Relaxed structures from a DFT study of the I2 stacking fault on (0001) in a random wurtzite Al0.5In0.5N alloy

They can include metastable forms and reference structures, such as a clean host or a free molecule. Learned potentials proposed many of the starting structures, and made any amorphous part.

The alloy (36 Al, 36 In and 72 N atoms), relaxed in r2SCAN:
144
Lattice="9.9583 -5.7494 0 0 11.4989 0 -1.6597 -0.9582 16.1139" pbc="T T T"
In -0.016 0.057 0.19
In 8.183 2.83 0.246
In 1.668 8.629 0.229
Al 3.39 0.044 0.317
Al 4.997 2.759 0.333
In 1.657 2.891 0.326
In 5.082 -2.854 0.362
Al 8.294 -2.761 0.367
Al 6.623 0.013 0.366
Al 9.868 0.021 0.384
Al 6.66 5.738 0.357
In 3.38 5.765 0.437
N 3.443 0.059 2.22
N 4.931 2.653 2.222
N 8.311 -2.626 2.322
N -0.006 -0.007 2.299
N 6.482 5.815 2.26
N 6.623 -0.016 2.361
N 8.229 2.666 2.393
N 1.48 2.968 2.424
N -0.015 5.771 2.372
N 1.72 8.442 2.368
N 5.204 -2.946 2.494
N 3.365 5.933 2.608
In 8.253 -4.709 3.007
In 3.41 -1.921 3.036
Al 6.678 -1.869 3.001
Al 4.969 0.921 2.962
Al 8.27 0.873 2.964
In 6.529 3.807 3.03
Al -0.021 3.902 2.997
Al 1.646 6.691 3.032
In -0.006 9.507 3.004
In 1.692 0.966 3.123
In 3.306 3.8 3.074
Al 5.04 6.769 3.084
N 8.259 0.953 4.847
N 6.543 -1.983 4.91
N 4.744 1.069 4.912
N 0.167 3.667 4.899
N 1.673 6.761 4.927
N 5.17 6.831 5.008
N 0.034 9.772 5.102
N 8.317 -5.038 5.165
N 3.509 -1.746 5.168
N 3.237 3.616 5.214
N 6.339 3.913 5.198
N 1.642 0.918 5.295
Al 5.006 -2.833 5.647
In 6.496 0.034 5.613
In -0.009 5.669 5.648
In 3.411 5.716 5.638
In 8.31 -2.942 5.66
Al 4.842 2.816 5.74
In 8.25 2.944 5.66
Al 6.622 5.76 5.703
Al 0.027 -0.006 5.8
Al 3.306 0.057 5.766
Al 1.635 2.779 5.788
In 1.732 8.727 5.793
N 4.804 -2.78 7.556
N 6.657 5.782 7.575
N 0.166 -0.083 7.714
N 3.306 0.007 7.711
N 6.436 0.151 7.75
N 4.794 2.736 7.663
N 8.417 -2.81 7.77
N 1.605 2.787 7.776
N 8.498 2.99 7.767
N -0.039 5.535 7.788
N 3.34 5.525 7.772
N 1.698 8.821 7.96
Al 1.689 0.869 8.341
Al 4.844 0.955 8.341
Al 3.258 3.71 8.303
In 6.594 -1.887 8.383
Al 3.36 -1.826 8.381
In 8.27 0.996 8.446
Al 0.008 3.753 8.409
In 6.586 3.801 8.357
In 1.661 6.694 8.356
In 4.975 6.753 8.414
Al 0.042 9.654 8.443
In 8.378 -4.827 8.461
N 4.822 0.874 10.222
N 3.321 3.778 10.198
N 3.567 -1.872 10.339
N 1.65 0.666 10.301
N -0.204 3.725 10.314
N 1.662 6.72 10.445
N -0.166 9.676 10.36
N 6.665 -2.064 10.501
N 6.778 3.958 10.507
N 8.205 1.206 10.566
N 5.21 6.808 10.573
N 8.346 -4.793 10.657
Al 3.357 -0.049 10.944
Al -0.004 -0.065 11.036
In 1.608 2.75 10.953
In 1.678 8.74 11.021
Al 5.081 -2.854 11.113
Al 8.245 -2.9 11.086
In 5.028 2.825 11.064
In -0.073 5.746 11.114
In 3.397 5.727 11.071
Al 6.718 5.749 11.12
In 6.55 -0.021 11.159
Al 8.3 2.995 11.153
N 3.549 0.094 12.85
N 0.037 -0.213 12.937
N 5.161 -2.763 13.03
N 8.135 -2.724 12.987
N 6.625 5.503 12.982
N 1.622 2.891 13.088
N 5.172 2.715 13.211
N 8.313 2.89 13.159
N 3.181 5.829 13.194
N -0.038 6.007 13.236
N 1.557 8.587 13.179
N 6.663 0.022 13.32
In 8.293 -4.787 13.609
In 3.355 -1.873 13.75
In 1.726 0.864 13.701
Al 6.674 3.764 13.722
Al 1.627 6.769 13.738
Al 0.006 9.545 13.712
Al 6.645 -1.84 13.815
Al 5.021 0.9 13.775
Al 8.267 1.015 13.778
In 3.4 3.79 13.843
In -0.077 3.958 13.804
In 5.055 6.71 13.78
N 0.187 -1.772 15.624
N 6.481 3.895 15.637
N 1.753 6.714 15.611
N 8.124 -4.605 15.746
N 4.786 0.803 15.694
N 8.25 0.81 15.684
N 6.582 -1.875 15.816
N 5.196 -4.875 15.938
N 3.356 -1.75 15.907
N 1.781 0.895 15.851
N -0.159 3.987 15.933
N 3.484 3.674 15.993

The alloy (36 Al, 36 In and 72 N atoms), relaxed in r2SCAN:
144
Lattice="9.9583 -5.7494 0 0 11.4989 0 0 1.9165 16.1102" pbc="T T T"
Al 8.306 -2.853 0.335
In 3.305 -0.054 0.287
In 6.788 0.049 0.315
Al 9.915 0.11 0.346
In 1.672 2.929 0.29
Al 5.096 2.921 0.339
Al 8.26 2.89 0.327
Al 6.682 5.655 0.334
In 9.865 5.676 0.277
In 3.32 5.812 0.31
Al 1.58 8.617 0.336
In 5.016 8.584 0.418
N 8.138 -2.774 2.239
N 5.149 2.936 2.236
N 6.621 5.546 2.227
N 9.95 0.246 2.306
N 8.276 2.859 2.335
N 1.663 8.629 2.336
N 3.373 -0.195 2.416
N 1.67 2.874 2.387
N 9.906 5.535 2.418
N 3.154 5.862 2.412
N 6.872 -0.061 2.455
N 5.02 8.794 2.592
Al 9.937 3.734 2.946
In 9.911 -1.825 3.02
In 1.661 0.881 3.043
In 5.078 0.951 3.027
Al 8.332 1.01 2.992
Al 6.655 3.811 2.969
In 8.212 6.711 3.019
Al 1.635 6.766 2.979
Al 3.308 9.547 3.04
Al 6.692 -1.843 3.06
In 3.388 3.858 3.124
In 4.983 6.672 3.081
N 9.923 3.812 4.832
N 8.199 0.888 4.903
N 6.413 3.948 4.917
N 1.824 6.529 4.886
N 3.334 9.624 4.934
N 6.827 -1.788 4.99
N 1.694 1.138 5.136
N 5.171 1.126 5.165
N 0.016 3.587 5.174
N 4.898 6.489 5.219
N 8.003 6.793 5.192
N 3.311 3.793 5.298
Al 6.665 0.041 5.649
In 8.16 2.903 5.609
In 1.651 8.531 5.642
In 5.076 8.589 5.636
Al 8.28 -2.859 5.7
In 0.008 5.682 5.662
Al 6.506 5.693 5.741
In 9.906 5.805 5.657
In 3.399 0.093 5.798
Al 1.69 2.869 5.802
Al 4.971 2.93 5.768
Al 3.296 5.65 5.789
N 8.308 -2.837 7.572
N 6.462 0.09 7.562
N 1.826 2.792 7.717
N 4.966 2.879 7.715
N 8.094 3.023 7.742
N 6.452 5.613 7.666
N 3.263 5.662 7.783
N 0.116 5.809 7.774
N 1.616 8.406 7.779
N 4.997 8.404 7.766
N 0.196 11.608 7.765
N 3.358 0.194 7.97
Al 3.349 3.739 8.345
Al 6.506 3.828 8.339
Al 4.916 6.594 8.302
In 8.248 6.68 8.35
In 6.629 -1.878 8.424
Al 1.697 1.029 8.441
Al 5.02 1.046 8.388
In 8.253 0.99 8.382
In 9.927 3.864 8.441
Al 1.662 6.631 8.408
In 3.313 9.562 8.354
In 0.076 3.788 8.463
N 6.491 3.748 10.22
N 4.975 6.682 10.198
N 3.312 3.533 10.316
N 1.449 6.613 10.311
N 5.228 1.003 10.354
N 1.48 1.053 10.36
N 3.297 9.593 10.442
N 8.333 0.815 10.499
N 8.433 6.842 10.495
N 6.859 -1.83 10.585
N 9.852 4.079 10.554
N 0.046 3.814 10.661
In 3.264 5.631 10.919
In 3.318 0.114 11.007
Al 5.031 2.835 10.952
In 6.684 5.712 11.033
Al 8.37 -2.884 11.141
Al 6.757 0.01 11.101
Al 9.911 -0.046 11.067
Al 1.654 2.799 11.059
Al 9.94 5.865 11.143
In 1.566 8.637 11.141
In 5.025 8.625 11.106
In 8.213 2.857 11.183
N 5.252 2.994 12.869
N 8.266 -3.135 13.016
N 6.861 0.093 13.003
N 9.819 0.094 12.953
N 1.706 2.639 12.983
N 3.279 5.782 13.043
N 9.93 5.756 13.122
N 3.181 -0.019 13.162
N 6.813 5.626 13.163
N 4.769 8.766 13.247
N 1.576 8.901 13.275
N 8.342 2.894 13.361
In 9.952 -1.951 13.645
In 5.03 0.976 13.632
Al 1.602 0.864 13.716
In 3.413 3.765 13.677
Al 8.317 6.61 13.746
In 1.571 6.825 13.748
In 6.686 -1.911 13.791
Al 8.364 0.996 13.773
Al 6.73 3.847 13.793
In 5.045 6.695 13.79
Al 3.206 9.704 13.815
Al 9.911 3.937 13.861
N 1.603 12.278 15.633
N 8.499 0.868 15.713
N 5.087 0.955 15.741
N 6.665 3.996 15.724
N 8.133 6.571 15.685
N 3.156 9.744 15.723
N 9.822 -1.861 15.804
N 3.535 3.936 15.824
N 9.884 3.898 15.836
N 5.109 6.661 15.917
N 1.476 6.877 15.862
N 6.816 9.437 15.95

The alloy (36 Al, 36 In and 72 N atoms), relaxed in r2SCAN:
144
Lattice="9.9583 -5.7494 0 0 11.4989 0 1.6597 -0.9582 16.1099" pbc="T T T"
In 3.268 0.036 0.235
Al 8.294 2.797 0.235
In 8.451 -2.792 0.347
Al 6.757 0.072 0.273
In 4.995 2.862 0.317
Al 9.943 5.737 0.282
In 1.561 8.577 0.26
In 4.984 8.599 0.296
Al 9.909 0.043 0.38
Al 1.652 2.962 0.428
In 6.738 5.719 0.426
Al 3.255 5.755 0.458
N 8.219 2.685 2.145
N 6.796 0.083 2.185
N 9.762 5.807 2.197
N 3.288 -0.021 2.337
N 9.913 -0.002 2.372
N 4.796 2.949 2.415
N 1.662 3.095 2.37
N 3.319 5.762 2.422
N 1.584 8.412 2.406
N 5.037 8.439 2.428
N 8.531 -2.93 2.484
N 6.685 5.92 2.6
Al 8.287 0.957 2.946
In 6.738 -1.899 3.021
Al 9.992 -1.862 3.019
In 1.576 1.011 3.015
In 9.828 3.807 2.999
Al 3.301 3.879 3.014
Al 1.625 6.618 2.974
In 3.305 9.495 3.034
Al 8.348 -4.723 3.061
In 5.013 0.947 3.108
In 6.609 3.798 3.078
Al 4.978 6.682 3.059
N 9.862 -1.977 4.925
N 8.061 1.087 4.898
N 3.493 3.657 4.907
N 1.616 6.7 4.855
N 5.006 6.754 4.949
N 8.493 -4.663 4.993
N 3.352 -1.734 5.125
N 6.836 -1.736 5.159
N 1.67 0.702 5.169
N 6.554 3.619 5.218
N 9.652 3.917 5.174
N 4.963 0.914 5.287
Al 8.325 -2.83 5.649
In 9.804 0.042 5.614
In 3.314 5.664 5.64
In 6.742 5.716 5.649
In 1.671 2.8 5.651
Al 8.161 2.823 5.736
Al 9.936 5.759 5.701
In 1.599 8.696 5.66
In 5.063 -2.771 5.79
Al 3.346 -0.009 5.802
Al 6.627 0.063 5.762
Al 4.957 2.773 5.791
N 9.971 -5.722 7.574
N 8.12 -2.784 7.564
N 3.487 -0.083 7.715
N 6.627 0.009 7.71
N 8.116 2.739 7.657
N 9.749 0.15 7.753
N 4.928 2.784 7.779
N 1.782 2.929 7.759
N 3.284 5.527 7.776
N 6.659 5.531 7.784
N 1.854 8.742 7.766
N 5.021 -2.678 7.955
Al 5.009 0.867 8.342
Al 8.16 0.962 8.344
Al 6.582 3.712 8.301
In 8.301 -4.75 8.427
Al 3.366 -1.85 8.439
In 9.925 -1.893 8.369
Al 6.674 -1.825 8.388
Al 3.323 3.751 8.403
In 9.903 3.799 8.368
In 1.641 6.739 8.425
In 4.969 6.699 8.355
In 1.737 0.917 8.461
N 8.133 0.896 10.229
N 6.65 3.785 10.193
N 4.971 0.666 10.302
N 3.105 3.723 10.307
N 6.876 -1.866 10.356
N 4.947 6.726 10.446
N 3.159 9.661 10.354
N 10.008 -2.074 10.49
N 10.097 3.956 10.515
N 1.582 6.942 10.536
N 8.541 -4.701 10.597
N 1.718 0.943 10.654
In 4.923 2.761 10.919
Al 3.319 -0.082 11.03
Al 6.674 -0.031 10.956
In 6.691 5.741 11.043
In 4.982 -2.77 11.069
Al 8.414 -2.845 11.085
In 9.877 -0.017 11.104
Al 1.621 2.823 11.103
In 8.344 2.846 11.096
In 3.235 5.726 11.149
Al 1.66 8.723 11.131
Al 10.067 -5.76 11.151
N 3.379 -0.26 12.919
N 6.867 0.144 12.88
N 8.507 -2.725 12.975
N 4.937 2.936 13.033
N 1.528 2.967 13.024
N 9.999 5.495 13.035
N 1.66 8.595 13.098
N 9.986 0.034 13.246
N 6.463 5.898 13.158
N 8.475 2.786 13.258
N 3.246 5.964 13.281
N 4.85 8.571 13.266
In 8.372 -4.757 13.651
In 6.699 -1.865 13.688
Al 9.998 -1.817 13.748
In 1.735 0.903 13.713
In 5.006 0.921 13.658
Al 3.249 9.508 13.712
Al 8.392 0.95 13.757
Al 10.051 3.739 13.769
In 6.669 3.882 13.822
Al 4.898 6.734 13.807
Al 1.598 6.753 13.783
In 3.258 3.914 13.896
N 3.139 9.638 15.624
N 10.017 -1.74 15.7
N 11.439 0.843 15.713
N 8.407 0.901 15.673
N 10.12 3.695 15.722
N 4.939 6.522 15.713
N 8.424 -4.78 15.763
N 6.838 -1.778 15.829
N 4.798 1.127 15.785
N 1.884 0.879 15.887
N 6.491 3.97 15.947
N 3.253 3.882 16.063

The alloy (36 Al, 36 In and 72 N atoms), relaxed in r2SCAN:
144
Lattice="9.9583 -5.7494 0 0 11.4989 0 0 -1.9165 16.1118" pbc="T T T"
In 3.323 -1.881 0.188
In 9.873 3.816 0.209
Al 8.237 -4.767 0.343
Al 8.342 0.926 0.25
In 1.634 1.008 0.331
Al 5.142 1.012 0.333
Al 6.688 3.852 0.298
Al 1.561 6.643 0.313
Al 9.902 -1.901 0.386
In 6.763 -1.828 0.368
In 3.278 3.823 0.414
In 4.929 6.677 0.373
N 8.336 0.766 2.22
N 5.223 0.916 2.227
N 6.65 4.044 2.223
N 8.124 -4.671 2.279
N 3.392 -1.897 2.311
N 9.936 3.821 2.321
N 1.641 6.502 2.252
N 9.947 -1.972 2.372
N 6.864 -1.799 2.509
N 1.674 1.145 2.453
N 4.935 6.536 2.534
N 3.147 3.919 2.554
Al 9.953 -0.094 2.879
Al 8.331 -2.875 2.992
Al 6.708 0.019 2.993
In 8.212 2.795 3
In 4.975 2.905 3.028
Al 3.26 5.742 3.033
Al 6.645 5.802 2.994
In 1.695 8.536 2.97
In 9.891 -5.707 3.057
In 5.106 -2.876 3.079
In 3.413 0.071 3.11
Al 1.63 2.917 3.059
N 9.921 0.021 4.774
N 8.206 -2.994 4.906
N 6.431 0.135 4.932
N 1.826 2.707 4.948
N 3.326 5.838 4.93
N 6.813 5.858 4.948
N 1.71 8.817 5.079
N 5.192 -2.698 5.208
N 0.018 -0.265 5.203
N 4.899 2.672 5.185
N 8.009 2.941 5.181
N 3.322 -0.024 5.294
In 8.174 -0.946 5.574
In 9.923 1.999 5.65
In 1.645 4.729 5.632
In 5.055 4.767 5.642
Al 6.666 -3.813 5.668
In 0.018 1.827 5.679
Al 6.506 1.874 5.74
Al 8.268 4.789 5.689
Al 1.705 -0.966 5.797
Al 4.985 -0.889 5.775
Al 3.308 1.828 5.804
In 3.403 7.792 5.81
N 6.464 -3.754 7.575
N 8.295 4.821 7.563
N 1.836 -1.047 7.713
N 4.971 -0.95 7.719
N 8.098 -0.812 7.716
N 6.449 1.788 7.664
N 3.273 1.83 7.787
N 0.117 1.972 7.781
N 1.612 4.577 7.772
N 4.988 4.569 7.772
N 0.205 7.784 7.76
N 3.36 7.865 7.976
Al 3.354 -0.093 8.347
Al 6.511 0.001 8.328
Al 4.918 2.757 8.316
Al 5.021 -2.783 8.393
In 8.258 -2.842 8.377
In 0.074 -0.053 8.443
In 9.924 0.037 8.43
Al 1.666 2.795 8.401
In 8.247 2.843 8.351
In 3.306 5.738 8.354
In 6.627 5.781 8.431
Al 1.705 8.695 8.454
N 6.49 -0.076 10.211
N 4.98 2.83 10.213
N 3.313 -0.3 10.308
N 1.453 2.762 10.302
N 5.221 -2.824 10.36
N 3.295 5.763 10.443
N 1.489 8.714 10.376
N 8.334 -3.019 10.495
N 9.859 0.247 10.546
N 8.434 3.009 10.5
N 0.044 -0.016 10.632
N 6.857 5.844 10.589
In 3.26 1.785 10.938
Al 1.648 -1.02 11.044
Al 5.03 -0.988 10.953
In 3.327 7.772 11.043
Al 9.91 -3.886 11.068
Al 6.75 -3.808 11.099
In 6.695 1.873 11.064
Al 9.94 2.029 11.146
In 1.566 4.774 11.111
In 5.026 4.782 11.083
Al 8.382 4.795 11.129
In 8.209 -0.973 11.155
N 1.69 -1.164 12.949
N 5.256 -0.816 12.868
N 6.844 -3.707 13.001
N 9.806 -3.746 12.96
N 8.277 4.567 12.997
N 3.268 1.909 13.065
N 9.93 1.914 13.138
N 6.841 1.794 13.213
N 4.774 4.9 13.216
N 1.576 4.994 13.231
N 3.189 7.611 13.23
N 8.337 -0.933 13.313
In 9.942 -5.773 13.708
In 5.035 -2.814 13.669
In 3.406 -0.104 13.711
In 6.668 5.775 13.73
Al 1.598 8.575 13.676
Al 8.358 -2.807 13.758
Al 6.75 0 13.822
Al 9.926 0.043 13.803
In 5.036 2.839 13.773
Al 8.323 2.843 13.757
In 1.566 2.936 13.803
Al 3.192 5.774 13.799
N 1.592 8.679 15.544
N 8.492 -2.784 15.687
N 9.939 -0.158 15.732
N 8.137 3.014 15.693
N 3.106 5.617 15.707
N 5.072 -2.665 15.791
N 6.738 0.027 15.795
N 9.764 -5.632 15.885
N 3.534 -0.102 15.853
N 5.103 2.738 15.873
N 1.478 2.885 15.934
N 6.719 5.729 15.859

The alloy (36 Al, 36 In and 72 N atoms), relaxed in r2SCAN:
144
Lattice="9.9583 -5.7494 0 0 11.4989 0 1.6597 0.9582 16.1047" pbc="T T T"
Al 8.358 0.98 0.243
In 1.619 1.004 0.252
Al 5.11 1.029 0.297
Al 6.747 3.791 0.285
In 9.9 3.793 0.324
Al 8.28 6.751 0.324
In 3.298 9.566 0.286
In 6.728 -1.869 0.391
Al 9.86 -1.841 0.353
In 3.31 3.836 0.381
Al 1.566 6.678 0.366
In 4.932 6.711 0.368
N 5.068 1.003 2.171
N 8.491 1.058 2.205
N 6.88 3.745 2.189
N 8.27 6.905 2.247
N 9.739 -1.783 2.276
N 1.621 0.937 2.36
N 1.649 6.674 2.363
N 6.605 -2.078 2.542
N 10 3.635 2.486
N 3.315 4.018 2.497
N 4.799 6.797 2.522
N 3.308 9.372 2.453
Al 9.951 0.031 2.909
Al 8.292 -2.826 3.013
In 3.39 -0.035 2.965
In 6.771 0.031 3.008
Al 8.34 2.833 2.973
In 6.604 5.733 3.001
Al 1.671 8.517 2.992
In 1.556 2.931 3.061
In 5.059 2.928 3.095
In 9.849 5.701 3.071
Al 3.283 5.8 3.056
Al 4.952 8.603 3.073
N 9.832 -0.093 4.837
N 8.07 2.971 4.916
N 3.486 5.585 4.947
N 1.644 8.614 4.874
N 8.483 -2.773 4.956
N 5.028 8.685 4.962
N 3.384 0.204 5.077
N 6.845 0.179 5.149
N 1.668 2.62 5.21
N 6.557 5.522 5.167
N 9.666 5.816 5.236
N 4.976 2.841 5.281
Al 8.316 -0.934 5.634
In 9.824 1.928 5.591
In 1.653 4.725 5.649
Al 9.931 -3.83 5.715
Al 8.159 4.722 5.734
In 3.341 7.59 5.669
In 6.746 7.608 5.652
In 1.642 10.622 5.652
In 5.074 -0.841 5.794
Al 3.36 1.917 5.8
Al 6.632 1.973 5.765
Al 4.962 4.692 5.796
N 8.118 -0.873 7.549
N 9.957 -3.794 7.583
N 3.493 1.834 7.715
N 6.625 1.918 7.712
N 9.752 2.059 7.729
N 8.102 4.65 7.66
N 4.932 4.7 7.783
N 1.771 4.858 7.759
N 6.659 7.434 7.78
N 3.286 7.451 7.801
N 1.867 10.665 7.762
N 5.021 -0.758 7.961
Al 5.013 2.782 8.349
Al 8.165 2.87 8.331
Al 6.578 5.623 8.32
In 9.902 5.716 8.342
In 8.285 -2.833 8.434
In 9.911 0.027 8.377
Al 3.367 0.073 8.449
Al 6.678 0.09 8.385
In 1.737 2.836 8.444
Al 3.325 5.666 8.4
In 4.981 8.616 8.354
In 1.629 8.664 8.419
N 8.147 2.8 10.214
N 6.642 5.7 10.216
N 6.881 0.049 10.348
N 4.974 2.578 10.315
N 3.111 5.629 10.301
N 3.154 0.09 10.369
N 4.963 8.639 10.442
N 9.99 -0.148 10.494
N 10.095 5.882 10.492
N 1.565 8.872 10.534
N 8.516 -2.777 10.594
N 1.705 2.863 10.639
In 4.921 4.667 10.947
In 4.989 -0.851 11.044
Al 3.307 1.85 11.043
Al 6.692 1.879 10.951
Al 10.042 -3.834 11.123
Al 8.403 -0.929 11.102
In 9.876 1.904 11.142
Al 1.61 4.745 11.073
In 8.36 4.749 11.069
In 3.229 7.649 11.097
In 6.686 7.651 11.087
Al 1.646 10.653 11.137
N 6.918 2.042 12.864
N 9.944 -4.065 12.992
N 8.49 -0.822 13.004
N 3.346 1.698 12.951
N 1.506 4.903 12.968
N 4.937 4.811 13.079
N 1.641 10.539 13.123
N 4.851 -1.015 13.222
N 8.513 4.671 13.221
N 6.437 7.773 13.22
N 3.241 7.875 13.214
N 10.008 1.951 13.297
In 8.336 -2.849 13.71
Al 3.26 -0.069 13.687
In 6.677 0.053 13.703
In 5.064 2.781 13.666
In 1.644 2.866 13.676
Al 9.999 0.087 13.756
Al 8.413 2.866 13.8
In 6.719 5.722 13.801
Al 10.011 5.711 13.766
In 3.227 5.835 13.822
Al 1.64 8.681 13.792
Al 4.851 8.651 13.793
N 3.257 0.006 15.562
N 10.09 0.126 15.693
N 8.387 2.876 15.749
N 9.855 5.875 15.714
N 1.661 8.485 15.714
N 4.76 8.483 15.694
N 8.402 -2.917 15.831
N 11.434 -2.711 15.844
N 6.686 0.187 15.838
N 5.173 2.791 15.797
N 6.829 5.628 15.918
N 3.14 5.795 15.966

The alloy (36 Al, 36 In and 72 N atoms), relaxed in r2SCAN:
144
Lattice="9.9583 -5.7494 0 0 11.4989 0 -1.6597 0.9582 16.1073" pbc="T T T"
Al 9.905 -1.845 0.323
Al 8.324 0.942 0.272
In 1.648 1.019 0.264
Al 6.711 3.775 0.322
In 9.887 3.785 0.287
Al 1.536 6.705 0.321
Al 8.276 6.7 0.261
In 3.291 9.59 0.323
In 6.72 -1.832 0.369
Al 5.129 1.045 0.367
In 3.333 3.827 0.366
In 4.947 6.754 0.351
N 8.261 6.657 2.142
N -0.035 4.005 2.226
N 8.298 0.903 2.3
N 5.206 1.088 2.297
N 6.696 3.634 2.279
N 1.478 6.799 2.263
N 1.706 0.967 2.37
N -0.019 9.352 2.439
N 6.468 -1.77 2.502
N 3.506 3.77 2.469
N 4.933 6.948 2.495
N 3.284 9.431 2.495
Al 8.291 2.752 2.926
Al -0.024 5.775 2.905
In 8.26 -2.889 3.007
In 3.476 0.028 3.029
Al 6.666 0.055 2.984
Al 5.053 2.865 3.012
In 6.563 5.675 3.012
Al 1.633 8.579 2.993
In -0.01 11.421 2.992
Al 4.966 -2.777 3.109
In 1.641 2.943 3.137
In 3.217 5.795 3.079
N 8.266 2.859 4.815
N 0.194 5.553 4.825
N 6.537 -0.065 4.902
N 1.71 8.65 4.894
N 5.151 -2.737 5.033
N 4.788 2.984 4.956
N 0.039 0.179 5.097
N 8.329 -3.153 5.168
N 3.536 0.176 5.174
N 3.226 5.544 5.227
N 6.364 5.811 5.2
N 1.638 2.839 5.31
In 8.319 -1.043 5.61
In 6.522 1.941 5.636
In 0.012 7.563 5.595
Al 5.012 -0.91 5.683
Al 4.847 4.738 5.74
In 8.264 4.845 5.668
In 3.425 7.628 5.687
Al 6.619 7.667 5.7
In 1.754 -0.866 5.76
Al 0.039 1.894 5.816
Al 3.32 1.979 5.768
Al 1.64 4.691 5.802
N 6.649 -3.798 7.573
N 4.809 -0.863 7.584
N 8.426 -0.9 7.728
N 0.172 1.825 7.724
N 3.307 1.925 7.716
N 4.79 4.661 7.668
N -0.032 7.441 7.742
N 6.443 2.065 7.764
N 1.607 4.702 7.785
N 8.505 4.904 7.772
N 3.339 7.446 7.808
N 1.703 -0.764 7.939
Al 1.692 2.781 8.349
Al 4.847 2.876 8.338
Al 3.259 5.628 8.319
In 1.647 8.615 8.349
In 8.379 -2.913 8.446
In 4.979 -2.831 8.438
In 6.614 0.025 8.377
Al 0.051 0.064 8.447
Al 3.356 0.092 8.386
In 8.287 2.904 8.43
Al 0.008 5.666 8.389
In 6.59 5.716 8.352
N 4.821 2.8 10.218
N 3.318 5.701 10.216
N 1.652 2.579 10.314
N -0.212 5.636 10.292
N 3.554 0.049 10.35
N 1.632 8.64 10.438
N -0.165 11.586 10.369
N 6.672 -0.151 10.494
N 8.206 3.119 10.542
N 6.775 5.881 10.501
N 8.343 -2.887 10.641
N 5.197 -2.778 10.602
In 1.599 4.666 10.943
Al -0.01 1.848 11.043
Al 3.368 1.879 10.954
Al 6.722 -3.835 11.131
Al 8.249 -1.005 11.074
In 1.668 -0.852 11.05
Al 5.08 -0.925 11.101
In 6.55 1.903 11.137
In 5.033 4.748 11.068
Al 8.286 4.902 11.14
In -0.092 7.649 11.113
In 3.36 7.654 11.081
N 3.598 2.04 12.864
N 5.163 -0.809 13.006
N 8.15 -0.848 12.968
N 0.032 1.698 12.951
N 6.623 7.429 13.002
N 1.628 4.805 13.076
N 8.277 4.787 13.128
N 5.181 4.662 13.214
N 3.112 7.782 13.219
N -0.084 7.882 13.229
N 1.529 10.491 13.225
N 6.677 1.947 13.291
In 8.29 -2.888 13.674
In 5.015 -2.837 13.697
In 3.349 0.065 13.72
In 1.754 2.776 13.675
Al -0.061 11.433 13.693
Al 6.684 0.086 13.752
Al 5.086 2.862 13.807
Al 8.257 2.925 13.792
In 3.404 5.731 13.802
Al 6.676 5.694 13.759
In -0.078 5.833 13.809
Al 1.53 8.666 13.801
N -0.068 11.516 15.571
N 6.792 0.114 15.687
N 8.25 2.721 15.712
N 6.503 5.831 15.698
N 1.436 8.515 15.702
N 5.105 -2.887 15.821
N 8.129 -2.726 15.844
N 1.887 2.782 15.804
N 5.064 2.871 15.769
N 3.348 0.22 15.856
N 3.515 5.663 15.92
N -0.141 5.808 15.948
